Relaxed point defects in Ti2InN (P63/mmc)

Each is one defect in a periodic cell, named by the atoms that it adds and removes. Nearby atoms may have rearranged, and its site needn't be the most stable one. Unless it was free, the lattice is the bulk crystal's, which may come from another functional.

Cu in place of one Ti atom (CuIn24N24Ti47), relaxed in r2SCAN:
96
Lattice="-9.2027 -5.3132 0 9.2027 -5.3132 0 0 0 14.0357" pbc="T T T"
N -6.136 -5.313 0
N 0 -5.314 0
N 6.136 -5.313 0
Ti -3.066 -7.085 1.117
Ti 0 -7.085 1.119
Ti 3.066 -7.085 1.117
Ti -7.669 -4.427 1.119
Ti -4.603 -4.426 1.114
Ti -1.535 -4.43 1.114
Ti 1.535 -4.43 1.114
Ti 4.603 -4.426 1.114
Ti 7.669 -4.427 1.119
Ti -3.065 -1.771 1.114
Ti 0 -1.769 1.117
Ti 3.065 -1.771 1.114
In -3.062 -8.852 3.517
In 0 -8.855 3.52
In 3.062 -8.852 3.517
In -4.618 -6.189 3.494
In -1.534 -6.206 3.517
In 1.534 -6.206 3.517
In 4.618 -6.189 3.494
In 0 -3.561 3.494
In -3.068 -3.542 3.512
In 3.068 -3.542 3.512
In -1.528 -0.882 3.517
In 1.528 -0.882 3.517
Ti -6.15 -7.074 5.905
Ti -3.125 -7.051 5.882
Ti 3.125 -7.051 5.882
Ti 6.15 -7.074 5.905
Ti -4.618 -4.42 5.905
Ti -1.533 -4.446 5.905
Ti 1.533 -4.446 5.905
Ti 4.618 -4.42 5.905
Ti 0 -1.837 5.882
Ti -1.495 -9.718 5.95
Ti 1.495 -9.718 5.95
Ti 0 -7.129 5.95
N -4.609 -7.963 7.013
N 4.609 -7.963 7.013
N -1.592 -7.936 6.977
N 1.592 -7.936 6.977
N -6.156 -5.301 7.025
N -3.077 -5.31 7.013
N 0 -5.337 7.025
N 3.077 -5.31 7.013
N 6.156 -5.301 7.025
N -1.532 -2.666 7.013
N 1.532 -2.666 7.013
N 0 -0.068 6.977
Ti -3.041 -8.838 8.108
Ti 3.041 -8.838 8.108
Ti -4.613 -6.192 8.125
Ti -1.535 -6.23 8.108
Ti 1.535 -6.23 8.108
Ti 4.613 -6.192 8.125
Ti 0 -3.555 8.125
Ti -3.068 -3.542 8.129
Ti 3.068 -3.542 8.129
Ti -1.506 -0.871 8.108
Ti 1.506 -0.871 8.108
Cu 0 -8.855 8.494
In -3.064 -7.086 10.517
In 0 -7.072 10.526
In 3.064 -7.086 10.517
In -7.658 -4.434 10.526
In -4.597 -4.429 10.519
In -1.535 -4.423 10.519
In 1.535 -4.423 10.519
In 4.597 -4.429 10.519
In 7.658 -4.434 10.526
In -3.071 -1.774 10.519
In 0 -1.767 10.517
In 3.071 -1.774 10.519
Ti 0 -8.855 12.924
Ti -4.604 -6.197 12.912
Ti -1.536 -6.198 12.915
Ti 1.536 -6.198 12.915
Ti 4.604 -6.197 12.912
Ti -6.134 -3.541 12.915
Ti -3.068 -3.542 12.917
Ti 0 -3.545 12.912
Ti 3.068 -3.542 12.917
Ti 6.134 -3.541 12.915
Ti -1.533 -0.888 12.915
Ti 1.533 -0.888 12.915
N -4.602 -7.967 14.032
N -1.535 -7.969 14.033
N 1.535 -7.969 14.033
N 4.602 -7.967 14.032
N -3.07 -5.314 14.032
N 3.07 -5.314 14.032
N -1.532 -2.659 14.032
N 1.532 -2.659 14.032
N 0 -0.002 14.033

Cu in place of one In atom (CuIn23N24Ti48), relaxed in r2SCAN:
96
Lattice="-9.2027 -5.3132 0 9.2027 -5.3132 0 0 0 14.0357" pbc="T T T"
N -4.601 -7.966 0.011
N -1.536 -7.965 0.003
N 1.542 -7.965 0.003
N -6.141 -5.307 0.018
N -3.068 -5.311 0.011
N 0.003 -5.322 0.018
N 3.074 -5.311 0.011
N 6.147 -5.307 0.018
N -4.596 -2.653 0.011
N -1.53 -2.659 0.011
N 1.536 -2.659 0.011
N 0.003 -0.004 0.003
Ti -1.505 -9.724 1.121
Ti 1.511 -9.725 1.121
Ti -6.139 -7.079 1.125
Ti -3.066 -7.082 1.117
Ti 0.003 -7.113 1.121
Ti 3.072 -7.082 1.118
Ti -4.605 -4.423 1.125
Ti -1.531 -4.434 1.125
Ti 1.536 -4.434 1.125
Ti 4.611 -4.422 1.125
Ti -3.058 -1.766 1.125
Ti 0.003 -1.771 1.117
Cu 0.002 -8.854 3.51
In -2.956 -8.848 3.51
In 2.962 -8.848 3.51
In -1.482 -6.294 3.51
In 1.487 -6.294 3.51
In -4.598 -6.198 3.51
In 4.603 -6.198 3.51
In -7.725 -6.106 3.51
In 7.731 -6.106 3.51
In -3.065 -3.541 3.51
In 0.003 -3.54 3.51
In 3.07 -3.541 3.51
Ti -1.505 -9.724 5.898
Ti 1.51 -9.724 5.898
Ti -6.139 -7.079 5.894
Ti -3.066 -7.082 5.902
Ti 0.002 -7.113 5.898
Ti 3.071 -7.082 5.902
Ti -4.606 -4.423 5.894
Ti -1.531 -4.434 5.894
Ti 1.536 -4.434 5.894
Ti 4.611 -4.422 5.895
Ti -3.058 -1.765 5.895
Ti 0.002 -1.771 5.902
N -4.601 -7.966 7.009
N -1.536 -7.965 7.017
N 1.541 -7.965 7.016
N 4.606 -7.966 7.009
N -6.141 -5.307 7.002
N -3.069 -5.311 7.009
N 0.002 -5.322 7.002
N 3.073 -5.311 7.009
N 6.146 -5.307 7.002
N -1.53 -2.658 7.009
N 1.535 -2.658 7.009
N 0.002 -0.004 7.017
Ti 0.002 -8.854 8.131
Ti -7.664 -6.199 8.13
Ti -4.602 -6.195 8.128
Ti -1.532 -6.194 8.131
Ti 1.537 -6.194 8.13
Ti 4.607 -6.195 8.128
Ti -6.13 -3.541 8.13
Ti -3.065 -3.541 8.126
Ti 0.002 -3.544 8.128
Ti 3.07 -3.541 8.126
Ti 6.135 -3.541 8.131
Ti -1.533 -0.886 8.131
In -1.532 -9.74 10.528
In -6.132 -7.083 10.528
In -3.066 -7.082 10.528
In 0.003 -7.081 10.528
In 3.072 -7.082 10.528
In -7.665 -4.427 10.528
In -4.598 -4.427 10.528
In -1.531 -4.425 10.528
In 1.536 -4.425 10.528
In 4.603 -4.427 10.528
In -3.066 -1.77 10.528
In 0.003 -1.771 10.528
Ti 0.003 -8.854 12.925
Ti -7.664 -6.2 12.925
Ti -4.602 -6.195 12.928
Ti -1.532 -6.194 12.925
Ti 1.538 -6.194 12.925
Ti 4.608 -6.195 12.928
Ti -6.129 -3.541 12.925
Ti -3.065 -3.541 12.93
Ti 0.003 -3.545 12.928
Ti 3.07 -3.541 12.93
Ti 6.135 -3.541 12.925
Ti -1.533 -0.886 12.925

Cu in place of one N atom (CuIn24N23Ti48), relaxed in r2SCAN:
96
Lattice="-9.2027 -5.3132 0 9.2027 -5.3132 0 0 0 14.0357" pbc="T T T"
N -1.559 -7.926 0
N 1.559 -7.926 0
N -6.084 -5.313 0
N -3.068 -5.313 0
N 0 -5.313 0
N 3.068 -5.313 0
N 6.084 -5.313 0
N -4.601 -2.657 0
N -1.559 -2.701 0
N 1.559 -2.701 0
N 4.601 -2.657 0
Cu 0 0 0
Ti -3.091 -7.065 1.129
Ti 0 -7.083 1.118
Ti 3.091 -7.065 1.129
Ti -1.539 -4.457 1.129
Ti 1.539 -4.457 1.129
Ti -4.573 -4.417 1.129
Ti 4.573 -4.417 1.129
Ti -3.069 -1.772 1.118
Ti 3.069 -1.772 1.118
Ti -7.475 -4.316 1.175
Ti 7.475 -4.316 1.175
Ti 0 -1.995 1.175
In 0 -8.864 3.506
In -4.615 -6.185 3.519
In -1.539 -6.218 3.519
In 1.539 -6.218 3.519
In 4.615 -6.185 3.519
In -3.049 -3.537 3.519
In 3.049 -3.537 3.519
In -1.526 -0.881 3.506
In 1.526 -0.881 3.506
In 0 -3.589 3.557
In -6.094 -3.519 3.557
In 6.094 -3.519 3.557
Ti -3.069 -7.083 5.911
Ti 0 -7.087 5.909
Ti 3.069 -7.083 5.911
Ti -7.673 -4.43 5.9
Ti -4.6 -4.427 5.911
Ti -1.534 -4.429 5.911
Ti 1.534 -4.429 5.911
Ti 4.6 -4.427 5.911
Ti 7.673 -4.43 5.9
Ti -3.065 -1.769 5.909
Ti 0 -1.766 5.9
Ti 3.065 -1.769 5.909
N -1.533 -7.971 7.018
N 1.533 -7.971 7.018
N -6.136 -5.313 7.018
N -3.068 -5.313 7.018
N 0 -5.313 7.018
N 3.068 -5.313 7.018
N 6.136 -5.313 7.018
N -4.601 -2.657 7.018
N -1.533 -2.656 7.018
N 1.533 -2.656 7.018
N 4.601 -2.657 7.018
N 0 0 7.018
Ti 0 -8.86 8.136
Ti -4.6 -6.199 8.125
Ti -1.534 -6.197 8.125
Ti 1.534 -6.197 8.125
Ti 4.6 -6.199 8.125
Ti -6.138 -3.544 8.127
Ti -3.069 -3.543 8.125
Ti 0 -3.539 8.127
Ti 3.069 -3.543 8.125
Ti 6.138 -3.544 8.127
Ti -1.53 -0.883 8.136
Ti 1.53 -0.883 8.136
In -3.049 -7.089 10.517
In 3.049 -7.089 10.517
In 0 -7.037 10.479
In -7.677 -4.432 10.53
In -4.615 -4.442 10.517
In -1.539 -4.409 10.517
In 1.539 -4.409 10.517
In 4.615 -4.442 10.517
In 7.677 -4.432 10.53
In -3.108 -1.795 10.479
In 0 -1.762 10.53
In 3.108 -1.795 10.479
Ti 0 -8.631 12.861
Ti -4.573 -6.209 12.907
Ti -1.539 -6.169 12.907
Ti 1.539 -6.169 12.907
Ti 4.573 -6.209 12.907
Ti -3.091 -3.561 12.907
Ti 3.091 -3.561 12.907
Ti -6.134 -3.541 12.918
Ti 0 -3.544 12.918
Ti 6.134 -3.541 12.918
Ti -1.728 -0.998 12.861
Ti 1.728 -0.998 12.861

O in place of one N atom (In24N23OTi48), relaxed in r2SCAN:
96
Lattice="-9.2027 -5.3132 0 9.2027 -5.3132 0 0 0 14.0357" pbc="T T T"
N -4.598 -7.968 0.001
N -1.53 -7.97 0.001
N 1.536 -7.97 0.001
O -9.2 -5.312 0.001
N -6.134 -5.312 0.001
N -3.065 -5.312 0.001
N 0.003 -5.312 0.001
N 3.07 -5.312 0.001
N 6.14 -5.312 0.001
N -4.599 -2.655 0.001
N -1.53 -2.653 0.001
N 1.536 -2.653 0.001
Ti -1.553 -9.727 1.139
Ti -6.135 -7.081 1.123
Ti -3.064 -7.085 1.12
Ti 0.003 -7.086 1.123
Ti 3.069 -7.085 1.12
Ti -7.644 -4.414 1.138
Ti -4.601 -4.426 1.12
Ti -1.53 -4.424 1.12
Ti 1.535 -4.424 1.12
Ti 4.607 -4.426 1.12
Ti -3.062 -1.768 1.123
Ti 0.003 -1.794 1.139
In -3.065 -8.854 3.513
In 0.003 -8.854 3.513
In -7.666 -6.197 3.513
In -4.598 -6.197 3.51
In -1.531 -6.197 3.51
In 1.537 -6.197 3.51
In 4.603 -6.197 3.51
In -6.132 -3.54 3.513
In -3.065 -3.541 3.51
In 0.003 -3.541 3.513
In 3.07 -3.541 3.51
In -1.532 -0.884 3.513
Ti -1.532 -9.739 5.903
Ti -6.132 -7.083 5.902
Ti -3.065 -7.083 5.901
Ti 0.002 -7.083 5.902
Ti 3.07 -7.083 5.901
Ti -7.666 -4.426 5.903
Ti -4.599 -4.426 5.901
Ti -1.532 -4.426 5.901
Ti 1.536 -4.426 5.901
Ti 4.603 -4.426 5.901
Ti -3.065 -1.77 5.902
Ti 0.002 -1.77 5.903
N -4.599 -7.968 7.019
N -1.532 -7.968 7.019
N 1.537 -7.968 7.019
N -9.2 -5.312 7.019
N -6.132 -5.312 7.019
N -3.065 -5.312 7.019
N 0.002 -5.312 7.019
N 3.07 -5.312 7.019
N 6.136 -5.312 7.019
N -4.599 -2.655 7.019
N -1.532 -2.656 7.019
N 1.537 -2.656 7.019
Ti -3.065 -8.854 8.136
Ti 0.002 -8.854 8.134
Ti -7.666 -6.197 8.134
Ti -4.599 -6.197 8.137
Ti -1.532 -6.197 8.137
Ti 1.536 -6.197 8.137
Ti 4.603 -6.197 8.137
Ti -6.132 -3.541 8.136
Ti -3.065 -3.541 8.137
Ti 0.002 -3.541 8.136
Ti 3.07 -3.541 8.137
Ti -1.532 -0.884 8.134
In -1.531 -9.739 10.524
In -6.132 -7.083 10.524
In -3.065 -7.082 10.528
In 0.003 -7.082 10.524
In 3.071 -7.082 10.528
In -7.666 -4.426 10.524
In -4.598 -4.426 10.528
In -1.531 -4.427 10.528
In 1.537 -4.427 10.528
In 4.603 -4.426 10.528
In -3.065 -1.77 10.524
In 0.003 -1.77 10.524
Ti -3.062 -8.855 12.915
Ti 0.003 -8.829 12.899
Ti -7.644 -6.21 12.899
Ti -4.601 -6.197 12.917
Ti -1.529 -6.199 12.917
Ti 1.535 -6.199 12.917
Ti 4.607 -6.197 12.917
Ti -6.135 -3.542 12.915
Ti -3.064 -3.538 12.917
Ti 0.003 -3.537 12.915
Ti 3.069 -3.538 12.917
Ti -1.552 -0.896 12.899

One interstitial H atom (HIn14N14Ti28), relaxed in r2SCAN with the lattice free:
57
Lattice="6.1269 5.306 0 1.5317 -7.9591 0 0 0 -14.1149" pbc="T T T"
N 3.076 -5.318 -14.063
N 1.543 -2.673 -14.077
N 4.608 -2.668 -14.092
N 0.01 -0.016 -14.063
N 3.079 -0.016 -14.063
N 6.135 -0.011 -14.077
N 4.613 2.64 -14.077
Ti 1.541 -4.44 -12.96
Ti 4.612 -4.434 -12.963
Ti 3.076 -1.788 -12.963
Ti 6.135 -1.781 -12.963
Ti 4.606 0.875 -12.96
Ti 6.145 3.522 -12.96
Ti 1.544 0.87 -12.925
In 1.54 -6.205 -10.56
In 3.077 -3.554 -10.569
In 6.141 -3.55 -10.569
In 1.546 -0.902 -10.56
In 4.605 -0.898 -10.569
In 3.078 1.757 -10.56
In 6.139 1.754 -10.566
Ti 1.544 -4.434 -8.173
Ti 4.608 -4.431 -8.174
Ti 3.081 -1.786 -8.174
Ti 6.135 -1.786 -8.174
Ti 1.544 0.87 -8.171
Ti 4.609 0.869 -8.173
Ti 6.138 3.522 -8.173
N 3.076 -5.319 -7.053
N 1.544 -2.676 -7.056
N 0.011 -0.016 -7.053
N 3.078 -0.016 -7.053
N 6.133 -0.011 -7.056
N 4.615 2.642 -7.056
N 4.608 -2.668 -7.043
Ti 1.527 -6.197 -5.943
Ti 3.075 -3.551 -5.916
Ti 6.14 -3.554 -5.916
Ti 1.546 -0.918 -5.943
Ti 4.609 -0.898 -5.916
Ti 3.092 1.765 -5.943
Ti 6.139 1.754 -5.91
In 1.544 0.87 -3.726
In 1.546 -4.437 -3.504
In 4.606 -4.438 -3.505
In 3.076 -1.781 -3.505
In 6.142 -1.784 -3.505
In 4.606 0.869 -3.504
In 6.139 3.524 -3.504
H 1.544 0.87 -1.747
Ti 1.553 -6.211 -1.097
Ti 6.139 -3.557 -1.098
Ti 3.072 -3.549 -1.098
Ti 1.545 -0.889 -1.097
Ti 4.612 -0.897 -1.098
Ti 3.067 1.75 -1.097
Ti 6.139 1.754 -1.096

One interstitial C atom (CIn18N18Ti36, net moment 0.7 μB), relaxed in r2SCAN with the lattice free:
73
Lattice="4.6112 7.9869 0 4.6112 -7.9869 0 0 0 -14.1715" pbc="T T T"
N 6.15 -5.319 -14.151
N 3.083 -0.008 -14.151
N 9.216 -0.008 -14.151
N 4.637 2.673 -14.137
N 7.663 2.673 -14.137
N 6.15 5.294 -14.137
Ti 6.15 -1.778 -13.054
Ti 4.616 -4.425 -13.04
Ti 3.091 -1.783 -13.04
Ti 1.539 0.884 -13.041
Ti 4.625 0.873 -13.04
Ti 7.675 0.873 -13.04
Ti 6.15 3.546 -13.036
Ti 3.072 3.562 -13.04
Ti 4.597 6.204 -13.04
In 4.604 -6.21 -10.659
In 3.075 -3.554 -10.657
In 1.539 -0.901 -10.659
In 3.085 1.777 -10.659
In 6.15 1.773 -10.657
In 4.614 4.433 -10.657
In 6.15 -3.551 -10.648
In 4.615 -0.892 -10.648
In 7.685 -0.892 -10.648
Ti 4.592 -4.426 -8.26
Ti 3.078 -1.803 -8.26
Ti 6.15 -1.778 -8.257
Ti 1.539 0.884 -8.328
Ti 4.636 0.894 -8.26
Ti 7.664 0.894 -8.26
Ti 6.15 3.546 -8.279
Ti 3.096 3.561 -8.26
Ti 4.61 6.184 -8.26
N 6.15 -5.317 -7.193
N 3.085 -0.009 -7.193
N 9.215 -0.009 -7.193
N 4.606 -2.67 -7.132
N 6.15 0.004 -7.132
N 4.63 2.669 -7.148
N 7.669 2.669 -7.148
N 3.082 5.317 -7.132
N 6.15 5.301 -7.148
Ti 4.686 -6.258 -6.032
Ti 3.063 -3.561 -6.014
Ti 6.15 -3.534 -6.03
Ti 4.63 -0.901 -6.03
Ti 7.67 -0.901 -6.03
Ti 1.539 -0.806 -6.032
Ti 3.003 1.729 -6.032
Ti 6.15 1.787 -6.014
Ti 4.626 4.426 -6.014
C 1.539 0.884 -5.051
In 4.603 -4.428 -3.561
In 3.082 -1.794 -3.561
In 6.15 -1.778 -3.57
In 4.629 0.887 -3.561
In 7.671 0.887 -3.561
In 6.15 3.546 -3.554
In 3.086 3.559 -3.561
In 4.607 6.193 -3.561
In 1.539 0.884 -3.03
Ti 3.073 -3.555 -1.119
Ti 6.15 -3.558 -1.141
Ti 4.608 -0.888 -1.141
Ti 7.692 -0.888 -1.141
Ti 6.15 1.774 -1.119
Ti 4.615 4.432 -1.119
Ti 4.562 -6.186 -1.043
Ti 1.539 -0.949 -1.042
Ti 3.126 1.801 -1.042
N 4.617 -2.663 -0.009
N 7.683 -2.663 -0.009
N 6.15 -0.008 -0.009
